Relaxed point defects in ZnGeN2 (Pna21)

Each is one defect in a periodic cell, named by the atoms that it adds and removes. Nearby atoms may have rearranged, and its site needn't be the most stable one. Unless it was free, the lattice is the bulk crystal's, which may come from another functional.

One interstitial Cu atom (CuGe16N32Zn16, charge +3), relaxed in r2SCAN:
65
Lattice="-5.4466 -6.4249 5.1876 5.4466 -6.4249 5.1876 -5.4466 6.4249 5.1876" pbc="T T T"
Zn -0.393 -0.795 2.572
N -0.334 -3.937 4.423
N -3.08 0.75 4.43
N -3.235 -2.32 4.61
N -0.497 -0.877 4.609
Zn 0.476 -5.63 5.142
Zn -2.243 -4.049 5.088
Ge -5.032 -2.392 5.146
Ge 0.448 -2.41 5.122
Ge -2.298 -0.769 5.086
Zn -4.975 -5.602 5.184
Zn 3.196 -3.997 5.173
Zn -4.96 0.775 5.203
Zn -2.258 2.428 5.166
Ge -4.995 4.008 5.178
N -2.368 -7.126 7.033
N -5.22 -2.462 7.002
N 0.316 -2.545 7.03
N -2.376 -0.664 6.998
N -5.044 3.939 7.038
N 3.171 -7.167 7.057
N -2.007 -4.255 7.116
Cu -1.695 -2.404 7.079
N 0.621 -5.656 7.161
N -4.915 -5.489 7.195
N 3.224 -4.098 7.193
N -4.9 0.878 7.213
N -2.181 2.354 7.191
Ge -5.839 2.418 7.748
Zn -3.158 -8.821 7.765
Zn 2.297 -8.839 7.753
Zn -0.472 -7.248 7.767
Ge 2.37 -5.656 7.753
Ge -3.15 -5.611 7.774
Ge -0.262 -4.216 7.828
Ge -5.899 -4.009 7.777
Zn -6.01 -0.738 7.769
Ge -3.127 0.878 7.795
Zn -0.259 -0.667 7.862
Zn -3.692 -2.035 8.009
N -0.36 -10.355 9.644
N -3.08 -5.682 9.627
N -5.809 -3.91 9.639
N -8.547 0.724 9.609
N -3.054 0.721 9.645
N -0.327 -3.96 9.659
N -3.222 -8.74 9.79
N -0.517 -7.294 9.783
N -8.678 -2.313 9.774
N -5.974 -0.882 9.792
N -0.492 -0.897 9.803
N -3.266 -2.292 9.858
Ge -2.296 -7.209 10.346
Zn -4.981 -5.596 10.335
Zn -2.251 -3.997 10.327
Ge -7.753 -0.787 10.35
Ge -5.061 -2.395 10.424
Ge -2.262 -0.788 10.389
N -2.411 -7.127 12.208
N -5.064 -2.485 12.271
N -4.901 -5.476 12.355
N -2.167 -4.086 12.358
Ge -3.127 -5.579 12.931
Zn -3.148 -8.826 12.956
Ge -5.861 -3.997 12.973

One interstitial Cu atom (CuGe16N32Zn16, charge -1), loosely relaxed in r2SCAN:
65
Lattice="-5.4466 -6.4249 5.1876 5.4466 -6.4249 5.1876 -5.4466 6.4249 5.1876" pbc="T T T"
Zn -0.615 -0.937 2.723
N -3.074 0.69 4.432
N -0.358 -3.942 4.483
N -3.235 -2.348 4.614
N -0.534 -0.921 4.695
Zn 0.414 -5.639 5.211
Zn -2.252 -4.032 5.201
Zn 3.194 -4.023 5.162
Ge -5.002 -2.423 5.195
Ge 0.456 -2.431 5.178
Ge -2.327 -0.823 5.188
Zn -4.973 0.864 5.185
Zn -2.271 2.374 5.18
Ge -4.907 4.195 5.191
Cu -4.424 -6.745 6.425
N 3.064 -7.149 7.014
N 0.425 -2.491 7.029
N -2.412 -0.706 7.029
N -5.068 -2.511 7.059
N -5.081 3.875 7.106
N -2.208 -7.108 7.161
N 0.561 -5.49 7.228
N -2.138 -4.059 7.24
N 3.304 -4.133 7.167
N -4.932 0.861 7.214
N -2.216 2.319 7.203
Zn -0.483 -0.815 7.609
N -4.886 -5.53 7.744
Zn 2.267 -8.851 7.769
Zn -3.163 -8.809 7.777
Zn -0.351 -7.19 7.825
Ge 2.333 -5.607 7.759
Ge -5.862 -3.995 7.842
Ge -0.356 -3.967 7.826
Zn -3.178 -2.401 7.792
Zn -5.905 -0.816 7.823
Ge -3.165 0.812 7.783
Ge -5.865 2.37 7.805
Ge -3.004 -5.557 7.927
N -8.442 0.786 9.502
N -0.392 -10.305 9.583
N -0.679 -0.946 9.57
N -3.135 0.741 9.648
N -5.837 -3.877 9.709
N -0.285 -3.837 9.679
N -8.591 -2.435 9.687
Zn 0.412 -12.072 9.803
N -3.216 -8.731 9.802
N -0.448 -7.311 9.842
N -2.955 -5.666 9.77
N -3.303 -2.306 9.801
N -6.036 -0.857 9.839
Zn -4.948 -5.601 10.267
Ge -2.336 -0.8 10.319
Ge -2.228 -7.243 10.379
Zn -2.175 -3.906 10.368
Ge -5.072 -2.35 10.386
Ge -7.887 -0.812 10.389
N -2.32 -7.156 12.222
N -5.061 -2.464 12.245
N -4.911 -5.508 12.366
N -2.167 -4.057 12.358
Zn -3.127 -8.852 12.915
Ge -3.088 -5.593 12.854
Ge -5.88 -3.977 12.897

One interstitial Cu atom (CuGe16N32Zn16, charge +2, atomic moments summing to 0.9 μB), relaxed in r2SCAN:
65
Lattice="-5.4466 -6.4249 5.1876 5.4466 -6.4249 5.1876 -5.4466 6.4249 5.1876" pbc="T T T"
Zn -0.397 -0.809 2.572
N -0.337 -3.947 4.416
N -3.086 0.74 4.429
N -3.238 -2.332 4.618
N -0.506 -0.892 4.61
Zn 0.468 -5.644 5.145
Zn -2.241 -4.072 5.076
Ge -5.035 -2.406 5.143
Ge 0.443 -2.424 5.121
Ge -2.303 -0.776 5.085
Zn -4.978 -5.616 5.184
Zn 3.192 -4.011 5.177
Zn -4.968 0.763 5.2
Zn -2.261 2.419 5.168
Ge -5.002 3.996 5.176
N -2.371 -7.148 7.035
N 0.296 -2.553 7.025
N -5.221 -2.477 7.002
Cu -1.739 -2.432 7.04
N -2.381 -0.667 6.999
N -5.056 3.918 7.034
N 3.161 -7.177 7.061
N -2.01 -4.286 7.109
N 0.617 -5.656 7.165
N -4.913 -5.504 7.198
N 3.226 -4.111 7.197
N -4.908 0.867 7.212
N -2.188 2.338 7.194
Ge -5.853 2.403 7.741
Zn 2.289 -8.855 7.755
Zn -3.173 -8.835 7.766
Zn -0.476 -7.255 7.766
Ge 2.363 -5.664 7.755
Ge -3.149 -5.629 7.768
Ge -0.275 -4.218 7.826
Ge -5.899 -4.027 7.777
Zn -6.018 -0.751 7.766
Ge -3.138 0.871 7.796
Zn -0.293 -0.691 7.855
Zn -3.706 -2.018 8.02
N -0.364 -10.365 9.642
N -3.083 -5.699 9.623
N -5.811 -3.923 9.638
N -8.551 0.701 9.606
N -3.062 0.707 9.645
N -0.334 -3.968 9.655
N -3.23 -8.75 9.795
N -0.522 -7.311 9.784
N -8.689 -2.325 9.776
N -5.982 -0.9 9.794
N -0.504 -0.91 9.805
N -3.273 -2.299 9.861
Ge -2.298 -7.224 10.343
Zn -4.98 -5.613 10.337
Zn -2.257 -4.012 10.324
Ge -5.068 -2.41 10.424
Ge -7.759 -0.806 10.355
Ge -2.267 -0.799 10.393
N -2.417 -7.143 12.205
N -5.071 -2.5 12.269
N -4.913 -5.495 12.359
N -2.18 -4.107 12.359
Ge -3.142 -5.598 12.931
Zn -3.157 -8.84 12.958
Ge -5.869 -4.009 12.972

One interstitial Cu atom (CuGe40N80Zn40, charge +1), relaxed in r2SCAN:
161
Lattice="0 12.8498 0 5.4466 6.4249 -10.3753 -10.8932 6.4249 -5.1876" pbc="T T T"
N -2.366 12.103 -13.688
N -5.235 16.797 -13.729
Cu -1.807 16.815 -13.748
N -2.355 18.647 -13.735
N -5.087 23.205 -13.696
N -2.034 14.963 -13.607
N -4.921 13.754 -13.542
N -4.926 20.174 -13.534
N -2.192 21.614 -13.539
Zn -3.194 10.438 -12.965
Zn -0.458 12.017 -12.973
Zn -5.907 12.051 -12.974
Ge -3.148 13.628 -12.967
Ge -5.904 15.235 -12.958
Zn -6 18.536 -12.962
Ge -3.151 20.144 -12.951
Ge -5.883 21.693 -12.968
Ge -0.413 21.689 -12.967
Ge -0.291 15.113 -12.926
Zn -0.343 18.552 -12.901
Zn -3.688 17.228 -12.723
N -0.366 8.913 -11.1
N -3.095 13.567 -11.102
N 2.372 13.556 -11.098
N -5.818 15.347 -11.091
N -0.345 15.314 -11.08
N -3.088 19.994 -11.091
N 2.36 19.985 -11.104
N -5.811 21.771 -11.102
N -3.245 10.529 -10.941
N 2.203 10.522 -10.944
N -0.523 11.95 -10.946
N -5.968 11.958 -10.947
N 2.201 16.95 -10.949
N -3.288 16.98 -10.861
N -5.982 18.383 -10.934
N -0.52 18.373 -10.924
Zn -2.264 8.846 -10.365
Zn 3.18 8.83 -10.379
Ge -5.022 10.445 -10.379
Ge 0.424 10.437 -10.375
Ge -7.745 12.038 -10.38
Ge -2.3 12.044 -10.376
Ge 3.148 12.034 -10.374
Zn -4.995 13.647 -10.373
Zn 0.476 13.616 -10.355
Zn -7.729 15.259 -10.382
Zn -2.269 15.261 -10.403
Zn 3.184 15.256 -10.384
Ge 0.433 16.851 -10.367
Ge -7.767 18.47 -10.375
Ge 3.149 18.464 -10.377
Zn -4.998 20.076 -10.372
Zn 0.47 20.083 -10.365
Zn -7.712 21.687 -10.378
Ge -5.081 16.865 -10.303
Ge -2.291 18.488 -10.339
N 3.089 5.704 -8.511
N -5.074 10.35 -8.512
N 0.359 10.35 -8.509
N -7.798 12.135 -8.509
N -2.359 12.139 -8.511
N 3.049 12.139 -8.509
N -5.098 16.778 -8.457
N 0.369 16.776 -8.507
N -7.804 18.554 -8.511
N -2.352 18.558 -8.487
N -7.646 15.177 -8.356
N -2.205 15.179 -8.365
N 3.239 15.17 -8.355
N -4.915 20.154 -8.351
N 0.517 7.312 -8.347
N -7.64 8.737 -8.348
N -2.201 8.742 -8.345
N 3.226 8.73 -8.348
N -4.924 13.745 -8.347
N 0.51 13.743 -8.341
Ge -3.141 7.231 -7.769
Ge 2.29 7.217 -7.78
Ge -5.856 8.822 -7.799
Ge -0.424 8.829 -7.78
Zn -8.617 10.432 -7.803
Zn -3.17 10.44 -7.794
Zn 2.253 10.43 -7.788
Zn -5.892 12.046 -7.8
Zn -0.461 12.045 -7.789
Ge -8.595 13.665 -7.811
Ge -3.143 13.663 -7.788
Ge 2.281 13.668 -7.779
Ge -5.879 15.243 -7.76
Ge -0.431 15.26 -7.784
Zn -8.628 16.865 -7.784
Zn -3.181 16.861 -7.772
Zn 2.27 16.863 -7.784
Zn -5.916 18.484 -7.765
Zn -0.449 18.469 -7.783
Ge -8.596 20.071 -7.794
N -8.549 7.116 -5.927
N -3.079 7.132 -5.905
N 2.358 7.134 -5.913
N -5.785 8.908 -5.933
N -0.364 8.918 -5.915
N -8.549 13.595 -5.942
N -3.082 13.565 -5.92
N 2.353 13.571 -5.913
N -5.817 15.336 -5.897
N -0.369 15.346 -5.918
N 2.206 4.099 -5.759
N -0.515 5.525 -5.763
N -8.691 10.53 -5.758
N -3.23 10.525 -5.763
N 2.196 10.528 -5.761
N -5.958 11.958 -5.761
N -0.521 11.956 -5.761
N -3.247 16.949 -5.752
N -8.699 16.95 -5.759
N -5.975 18.377 -5.745
Zn -7.697 8.78 -5.273
Ge -7.753 12.086 -5.26
Ge 0.428 4.013 -5.195
Ge -2.287 5.605 -5.19
Zn -10.441 7.222 -5.198
Zn -4.977 7.207 -5.197
Zn 0.454 7.22 -5.201
Zn -2.257 8.827 -5.191
Ge -10.481 10.446 -5.215
Ge -5.002 10.431 -5.215
Ge 0.42 10.441 -5.192
Ge -2.294 12.045 -5.194
Zn -4.973 13.65 -5.195
Zn -10.442 13.655 -5.197
Zn 0.451 13.651 -5.199
Zn -7.718 15.272 -5.192
Zn -2.264 15.259 -5.194
Ge -10.474 16.866 -5.19
Ge -5.023 16.864 -5.186
Ge -7.752 18.456 -5.18
N -5.065 3.92 -3.319
N 0.384 3.919 -3.326
N -2.307 5.675 -3.323
N -5.068 10.309 -3.326
N 0.371 10.355 -3.323
N -2.353 12.13 -3.324
N -4.831 7.222 -3.172
N 0.525 7.317 -3.176
N -2.186 8.733 -3.163
N 0.524 13.737 -3.171
N -4.896 13.76 -3.169
N -2.186 15.17 -3.167
Ge -0.411 2.404 -2.602
Zn -3.167 4.005 -2.599
Zn -0.423 5.615 -2.605
Ge -3.074 7.19 -2.59
Ge -0.41 8.833 -2.599
Zn -3.146 10.431 -2.597
Zn -0.448 12.047 -2.601
Ge -3.116 13.661 -2.595
N -0.365 2.493 -0.732
N -0.365 8.92 -0.73
N -0.521 5.538 -0.575
N -0.523 11.956 -0.571

One interstitial Li atom (Ge40LiN80Zn40, charge +1), relaxed in r2SCAN:
161
Lattice="0 12.8498 0 5.4466 6.4249 -10.3753 -10.8932 6.4249 -5.1876" pbc="T T T"
Li -3.958 15.266 -14.496
N -2.348 12.111 -13.69
N -5.064 16.751 -13.728
N -2.348 18.568 -13.695
N -5.079 23.205 -13.697
N -4.899 13.779 -13.567
N -2.227 15.159 -13.571
N -4.92 20.166 -13.538
N -2.196 21.594 -13.544
Zn -3.177 10.42 -12.971
Zn -0.442 12.043 -12.969
Zn -5.9 12.057 -12.99
Ge -0.434 15.26 -12.983
Zn -5.897 18.471 -12.979
Zn -0.444 18.481 -12.972
Ge -3.14 20.089 -12.97
Ge -5.871 21.682 -12.97
Ge -0.419 21.682 -12.972
Ge -3.12 13.6 -12.925
Ge -5.919 15.262 -12.938
Zn -3.149 16.929 -12.912
N -0.368 8.92 -11.104
N -3.09 13.559 -11.078
N 2.332 13.58 -11.107
N -5.819 15.344 -11.087
N -0.391 15.348 -11.117
N -3.088 19.99 -11.104
N 2.357 19.993 -11.103
N -5.811 21.774 -11.103
N -5.969 11.965 -10.961
N -5.971 18.378 -10.952
N -3.242 10.529 -10.948
N 2.198 10.533 -10.946
N -0.524 11.958 -10.942
N 2.181 16.946 -10.949
N -3.251 16.957 -10.926
N -0.526 18.381 -10.947
Zn -2.267 8.835 -10.38
Zn 3.167 8.839 -10.379
Ge 0.42 10.441 -10.378
Ge -5.02 10.451 -10.391
Ge -7.747 12.041 -10.381
Ge -2.294 12.031 -10.361
Ge 3.108 12.063 -10.379
Zn -4.998 13.645 -10.366
Zn 0.438 13.659 -10.377
Zn -7.73 15.26 -10.368
Zn -2.273 15.263 -10.364
Zn 3.17 15.263 -10.38
Ge -5.032 16.872 -10.364
Ge 0.407 16.862 -10.378
Ge -7.749 18.468 -10.376
Ge -2.296 18.476 -10.368
Ge 3.115 18.458 -10.38
Zn -4.988 20.072 -10.394
Zn 0.452 20.075 -10.381
Zn -7.712 21.688 -10.377
N 3.092 5.711 -8.512
N -5.072 10.363 -8.525
N 0.362 10.354 -8.51
N -7.802 12.129 -8.51
N -2.353 12.135 -8.5
N 3.095 12.137 -8.511
N -5.083 16.779 -8.502
N 0.365 16.775 -8.509
N -7.804 18.563 -8.504
N -2.353 18.556 -8.505
N 0.517 7.314 -8.352
N -2.2 8.747 -8.353
N 3.226 8.747 -8.35
N 3.247 15.171 -8.352
N -4.913 20.156 -8.368
N -7.637 8.747 -8.337
N -4.922 13.742 -8.346
N 0.525 13.743 -8.35
N -7.648 15.168 -8.344
N -2.198 15.171 -8.345
Ge -3.137 7.23 -7.787
Ge 2.287 7.223 -7.782
Ge -5.839 8.829 -7.822
Ge -0.424 8.832 -7.784
Zn -8.623 10.439 -7.783
Zn -3.173 10.439 -7.787
Zn 2.253 10.45 -7.783
Zn -5.9 12.049 -7.791
Zn -0.452 12.051 -7.781
Ge -8.592 13.651 -7.785
Ge -3.144 13.658 -7.778
Ge 2.302 13.66 -7.779
Ge -5.87 15.255 -7.778
Ge -0.421 15.256 -7.775
Zn -8.626 16.863 -7.788
Zn -3.179 16.863 -7.784
Zn 2.267 16.862 -7.786
Zn -5.901 18.476 -7.785
Zn -0.455 18.469 -7.783
Ge -8.589 20.083 -7.781
N -5.721 8.921 -5.955
N -3.078 7.14 -5.921
N 2.357 7.139 -5.916
N -8.551 7.159 -5.891
N -0.364 8.922 -5.918
N -8.541 13.55 -5.915
N -3.091 13.57 -5.912
N 2.361 13.568 -5.91
N -5.817 15.346 -5.912
N -0.365 15.345 -5.906
N 2.201 4.102 -5.756
N -0.523 5.53 -5.753
N -3.229 10.538 -5.76
N 2.201 10.53 -5.756
N -5.974 11.951 -5.762
N -0.516 11.964 -5.753
N -8.699 16.959 -5.758
N -3.251 16.955 -5.758
N -5.977 18.387 -5.755
N -8.709 10.498 -5.723
Zn -10.515 7.131 -5.278
Zn -7.541 8.817 -5.314
Ge -10.537 10.529 -5.251
Ge 0.424 4.019 -5.187
Ge -2.302 5.616 -5.193
Zn -4.964 7.209 -5.197
Zn 0.455 7.226 -5.197
Zn -2.263 8.838 -5.196
Ge 0.422 10.443 -5.192
Ge -4.997 10.46 -5.194
Ge -7.748 12.035 -5.186
Ge -2.293 12.053 -5.191
Zn -10.434 13.674 -5.188
Zn -4.992 13.651 -5.193
Zn 0.461 13.652 -5.188
Zn -7.716 15.257 -5.196
Zn -2.269 15.266 -5.191
Ge -10.475 16.851 -5.19
Ge -5.027 16.868 -5.188
Ge -7.752 18.465 -5.185
N -5.078 3.929 -3.321
N 0.368 3.933 -3.312
N -2.371 5.716 -3.325
N 0.369 10.35 -3.324
N -5.09 10.354 -3.329
N -2.363 12.136 -3.323
N -4.938 7.322 -3.171
N 0.527 7.322 -3.17
N -2.204 8.749 -3.167
N -4.921 13.745 -3.165
N -2.196 15.175 -3.158
N 0.524 13.74 -3.149
Ge -0.421 2.409 -2.598
Zn -3.18 4.017 -2.601
Zn -0.469 5.644 -2.638
Ge -3.156 7.24 -2.601
Ge -0.425 8.831 -2.602
Zn -3.183 10.44 -2.602
Zn -0.465 12.035 -2.622
Ge -3.145 13.66 -2.597
N -0.357 2.503 -0.714
N -0.375 8.917 -0.731
N -0.562 5.592 -0.601
N -0.559 11.913 -0.59

One interstitial B atom (BGe16N32Zn16, charge +3), loosely relaxed in r2SCAN:
65
Lattice="-5.4466 -6.4249 5.1876 5.4466 -6.4249 5.1876 -5.4466 6.4249 5.1876" pbc="T T T"
Zn -0.463 -0.799 2.287
N -0.378 -3.978 4.43
N -3.15 0.777 4.402
N -3.309 -2.377 4.558
Ge -2.518 -0.801 4.99
Zn 0.444 -5.673 5.147
Ge 0.51 -2.525 5.068
N -0.612 -0.965 5.072
Zn 3.203 -4.07 5.156
Zn -2.272 -4.029 5.177
Ge -5.08 -2.42 5.168
Zn -5.046 0.791 5.164
Zn -2.263 2.413 5.177
Ge -5.003 3.951 5.227
Zn -4.929 -5.529 5.268
B -0.925 -1.348 6.475
N -2.37 -7.159 7.046
N -5.092 -2.509 7.031
N 0.045 -2.356 6.978
N -2.247 -0.842 6.954
N 3.04 -7.132 7.074
N -5.039 3.89 7.095
N 0.493 -5.448 7.161
N -2.252 -4.134 7.203
N 3.222 -4.077 7.181
N -4.85 0.826 7.179
N -2.165 2.262 7.186
N -4.948 -5.535 7.266
Zn -3.122 -8.873 7.746
Zn 2.257 -8.88 7.718
Zn -0.461 -7.195 7.746
Ge 2.253 -5.57 7.723
Ge -3.161 -5.655 7.793
Ge -5.892 -4.008 7.787
Ge -0.51 -4.017 7.799
Zn -3.237 -2.481 7.786
Zn -5.894 -0.821 7.766
Ge -3.082 0.762 7.764
Ge -5.814 2.342 7.753
Zn -0.032 -0.491 8.263
N -0.378 -10.375 9.632
N -5.835 -3.939 9.645
N -0.393 -3.932 9.646
N -8.542 0.706 9.633
N -3.076 0.67 9.618
N -3.118 -5.739 9.651
N -3.199 -8.778 9.788
N -0.537 -7.32 9.776
N -8.712 -2.325 9.788
N -3.268 -2.345 9.795
N -5.99 -0.909 9.781
N -0.516 -0.913 10.015
Ge -2.297 -7.233 10.365
Zn -4.981 -5.587 10.367
Zn -2.295 -4.032 10.354
Ge -5.05 -2.412 10.359
Ge -7.752 -0.808 10.372
Ge -2.35 -0.846 10.386
N -2.367 -7.148 12.228
N -5.087 -2.468 12.223
N -4.851 -5.467 12.391
N -2.134 -4.106 12.37
Zn -3.075 -8.813 12.995
Ge -3.063 -5.586 12.956
Ge -5.852 -3.978 12.957

One interstitial B atom (BGe16N32Zn16, charge +1), loosely relaxed in r2SCAN:
65
Lattice="-5.4466 -6.4249 5.1876 5.4466 -6.4249 5.1876 -5.4466 6.4249 5.1876" pbc="T T T"
Zn -0.445 -0.812 2.346
N -0.414 -0.857 4.305
N -0.382 -3.933 4.431
N -3.284 -2.397 4.446
N -3.07 0.654 4.416
Ge -2.198 -0.923 4.913
Ge 0.386 -2.354 5.027
Zn -2.291 -4.018 5.147
Ge -5.007 -2.407 5.133
Zn -4.952 0.779 5.149
Zn 0.418 -5.612 5.196
Zn -4.932 -5.545 5.21
Zn 3.191 -4.011 5.202
Zn -2.251 2.328 5.183
Ge -4.98 3.967 5.21
B -1.557 -1.428 6.72
N -0.262 -2.257 6.865
N 3.051 -7.133 6.98
N -5.08 -2.492 7.016
N -5.014 3.855 7.048
N -2.37 -7.179 7.053
N -4.916 -5.502 7.186
N 0.503 -5.428 7.2
N -2.267 -4.154 7.193
N 3.245 -4.091 7.216
N -4.872 0.837 7.191
N -2.184 2.239 7.205
Zn 2.256 -8.855 7.638
Ge 2.291 -5.622 7.736
Zn -3.145 -8.891 7.787
Zn -0.461 -7.18 7.766
Ge -3.171 -5.669 7.781
Ge -5.859 -4.023 7.77
Ge -0.514 -3.975 7.76
Zn -5.879 -0.808 7.766
N -2.189 -0.823 7.81
Ge -5.826 2.363 7.759
Zn -3.294 -2.563 7.891
Ge -3.14 0.788 7.886
Zn -0.086 -0.588 8.131
N -0.383 -10.356 9.634
N -3.075 -5.727 9.64
N -5.816 -3.931 9.634
N -0.353 -3.922 9.611
N -8.521 0.691 9.619
N -3.139 0.77 9.74
N -3.245 -8.768 9.848
N -0.522 -7.316 9.789
N -8.665 -2.356 9.802
N -5.975 -0.893 9.793
N -3.273 -2.372 9.875
N -0.435 -0.885 10.005
Zn -4.991 -5.645 10.314
Ge -2.308 -0.809 10.282
Ge -2.292 -7.242 10.359
Zn -2.249 -4.044 10.354
Ge -5.054 -2.412 10.385
Ge -7.741 -0.817 10.377
N -2.364 -7.147 12.228
N -5.134 -2.468 12.236
N -4.854 -5.472 12.353
N -2.137 -4.119 12.356
Ge -3.083 -5.587 12.945
Zn -2.938 -8.817 13.045
Ge -5.863 -4.003 12.96

One interstitial B atom (BGe16N32Zn16, charge +2, atomic moments summing to 0.7 μB), loosely relaxed in r2SCAN:
65
Lattice="-5.4466 -6.4249 5.1876 5.4466 -6.4249 5.1876 -5.4466 6.4249 5.1876" pbc="T T T"
Zn -0.413 -0.813 2.596
N -0.398 -3.882 4.413
N -3.019 0.719 4.536
N -3.241 -2.308 4.638
N -0.505 -0.882 4.617
Zn 0.585 -5.472 5.001
Ge -5.091 3.967 5.14
Zn -5.043 -5.631 5.192
Zn -2.282 -4.014 5.17
Zn 3.208 -3.991 5.195
Ge 0.428 -2.394 5.155
Ge -2.265 -0.82 5.227
Zn -4.925 0.847 5.209
Zn -2.235 2.413 5.215
Ge -4.988 -2.445 5.268
B -0.992 -6.618 6.377
N -2.334 -7.012 6.879
N -0.074 -5.664 6.935
N 0.35 -2.576 7.016
N -5.034 3.932 7.007
N 3.157 -7.171 7.069
N -5.095 -2.469 7.126
N -2.329 -0.713 7.083
N -4.942 -5.53 7.216
N 3.289 -4.111 7.207
N -2.334 -4.011 7.204
N -2.161 2.36 7.229
N -4.882 0.913 7.252
Zn -5.905 -0.736 7.598
Zn -3.143 -8.821 7.746
Ge -0.565 -4.021 7.736
Ge -5.852 2.435 7.746
Zn 2.38 -8.871 7.805
Ge -3.19 -5.55 7.781
Ge 2.385 -5.637 7.836
Ge -5.859 -4.006 7.817
Zn -3.213 -2.336 7.83
Zn -0.429 -0.832 7.76
Ge -3.085 0.827 7.773
Zn 0.114 -7.322 8.126
N -3.09 -5.715 9.63
N -0.406 -3.986 9.596
N -3.023 0.73 9.642
N -8.6 0.751 9.576
N -0.352 -10.346 9.683
N -5.807 -3.885 9.679
N -8.774 -2.432 9.717
N -3.231 -8.735 9.772
N -3.276 -2.277 9.837
N -0.523 -0.914 9.782
N -0.474 -7.311 9.945
Ge -8.009 -0.865 10.156
N -6.095 -0.834 10.213
Zn -2.3 -4.005 10.341
Ge -2.299 -7.227 10.357
Zn -5.001 -5.616 10.365
Ge -2.28 -0.801 10.396
Ge -5.012 -2.414 10.456
N -2.378 -7.151 12.243
N -4.998 -2.533 12.313
N -4.939 -5.539 12.38
N -2.168 -4.114 12.353
Zn -3.208 -8.904 12.876
Ge -3.165 -5.593 12.902
Ge -5.844 -4.031 13.01

One interstitial Mg atom (Ge16MgN32Zn16, charge +2), loosely relaxed in r2SCAN:
65
Lattice="-5.4466 -6.4249 5.1876 5.4466 -6.4249 5.1876 -5.4466 6.4249 5.1876" pbc="T T T"
Zn -0.47 -0.818 2.593
N -3.115 0.714 4.442
N -0.399 -3.996 4.531
N -3.317 -2.226 4.568
N -0.53 -0.917 4.611
Zn 0.845 -5.517 5.034
Zn -2.449 -3.836 5.049
Zn -4.983 -5.641 5.195
Zn 3.259 -3.99 5.182
Ge -5.056 -2.39 5.213
Ge 0.405 -2.416 5.208
Ge -2.3 -0.786 5.168
Zn -4.995 0.774 5.217
Zn -2.233 2.348 5.18
Ge -5.054 3.958 5.238
Mg -1.212 -5.616 6.012
N -2.336 -7.118 7.013
N 3.087 -7.147 7.036
N -2.334 -0.743 7.028
N -5.077 -2.504 7.074
N 0.36 -2.487 7.073
N -5.068 3.902 7.102
N -4.948 -5.544 7.22
N 0.5 -5.52 7.173
N -2.171 -4.174 7.173
N 3.246 -4.124 7.199
N -2.168 2.331 7.194
N -4.891 0.876 7.255
Zn 2.265 -8.829 7.734
Ge -3.082 0.798 7.722
Zn -3.158 -8.854 7.8
Ge -3.217 -5.646 7.838
Ge 2.3 -5.632 7.766
Ge -5.879 -4.024 7.79
Zn -3.176 -2.423 7.766
Zn -5.888 -0.806 7.808
Zn -0.446 -0.797 7.793
Ge -5.863 2.374 7.809
Zn -0.423 -7.328 7.87
Ge -0.402 -3.96 7.868
N -2.864 0.704 9.573
N -0.314 -10.357 9.651
N -3.118 -5.725 9.682
N -0.411 -3.97 9.705
N -5.804 -3.92 9.651
N -8.479 0.674 9.694
N -3.262 -8.766 9.825
N -0.56 -7.315 9.842
N -8.757 -2.469 9.762
N -3.243 -2.325 9.793
N -0.47 -0.938 9.824
N -6 -0.854 9.876
Ge -7.858 -1.008 10.292
Ge -2.33 -7.244 10.41
Zn -5.017 -5.635 10.398
Zn -2.313 -4.031 10.41
Ge -5.02 -2.398 10.378
Ge -2.239 -0.852 10.367
N -5.068 -2.511 12.238
N -2.348 -7.161 12.277
N -4.907 -5.548 12.425
N -2.193 -4.12 12.445
Zn -3.181 -8.875 12.913
Ge -3.137 -5.64 12.991
Ge -5.843 -4.03 12.974

One interstitial Mg atom (Ge16MgN32Zn16), loosely relaxed in r2SCAN:
65
Lattice="-5.4466 -6.4249 5.1876 5.4466 -6.4249 5.1876 -5.4466 6.4249 5.1876" pbc="T T T"
Zn -0.506 -0.783 2.579
N -3.134 0.723 4.44
N -0.419 -3.944 4.521
N -3.586 3.804 4.473
N -3.317 -2.222 4.575
N -0.558 -0.867 4.609
Zn 0.91 -5.398 5.087
Zn -2.483 -3.872 5.064
Zn -4.937 -5.674 5.202
Zn 3.282 -3.935 5.187
Ge -5.061 -2.368 5.213
Ge 0.364 -2.38 5.199
Ge -2.325 -0.77 5.173
Zn -5.026 0.818 5.188
Zn -2.272 2.386 5.161
Ge -5.213 3.924 5.216
Mg -1.289 -5.791 5.847
N 3.045 -7.116 7.03
N -2.372 -0.717 7.032
N -2.378 -7.103 7.127
N -2.217 -4.18 7.136
N -5.091 -2.477 7.069
N 0.282 -2.472 7.054
N -5.138 3.926 7.092
N -4.976 -5.519 7.231
N 0.467 -5.487 7.186
N 3.229 -4.097 7.198
N -4.896 0.939 7.2
N -2.182 2.357 7.186
Zn 2.243 -8.816 7.734
Ge -3.107 0.836 7.729
Zn -3.202 -8.823 7.787
Ge 2.264 -5.6 7.767
Ge -5.895 -3.991 7.795
Ge -0.475 -3.972 7.838
Zn -3.193 -2.417 7.782
Zn -5.876 -0.751 7.848
Zn -0.482 -0.778 7.811
Ge -5.893 2.391 7.816
Zn -0.483 -7.304 7.867
Ge -3.236 -5.635 7.863
N -0.296 -10.338 9.649
N -5.802 -3.862 9.65
N -2.793 0.79 9.559
N -3.186 -5.709 9.72
N -0.575 -4.011 9.683
N -8.472 0.608 9.727
N -3.293 -8.742 9.833
N -3.232 -2.334 9.804
N -0.534 -0.916 9.831
N -5.545 -0.582 9.795
N -0.576 -7.298 9.852
Ge -7.782 -1.417 10.321
Ge -2.353 -7.216 10.417
Zn -5.057 -5.579 10.422
Ge -5.048 -2.266 10.351
Ge -2.299 -0.811 10.351
Zn -2.41 -4.033 10.454
N -5.079 -2.477 12.23
N -2.354 -7.16 12.285
N -4.924 -5.537 12.447
N -2.229 -4.126 12.476
Zn -3.253 -8.852 12.905
Ge -5.853 -3.998 12.966
Ge -3.149 -5.662 13.061
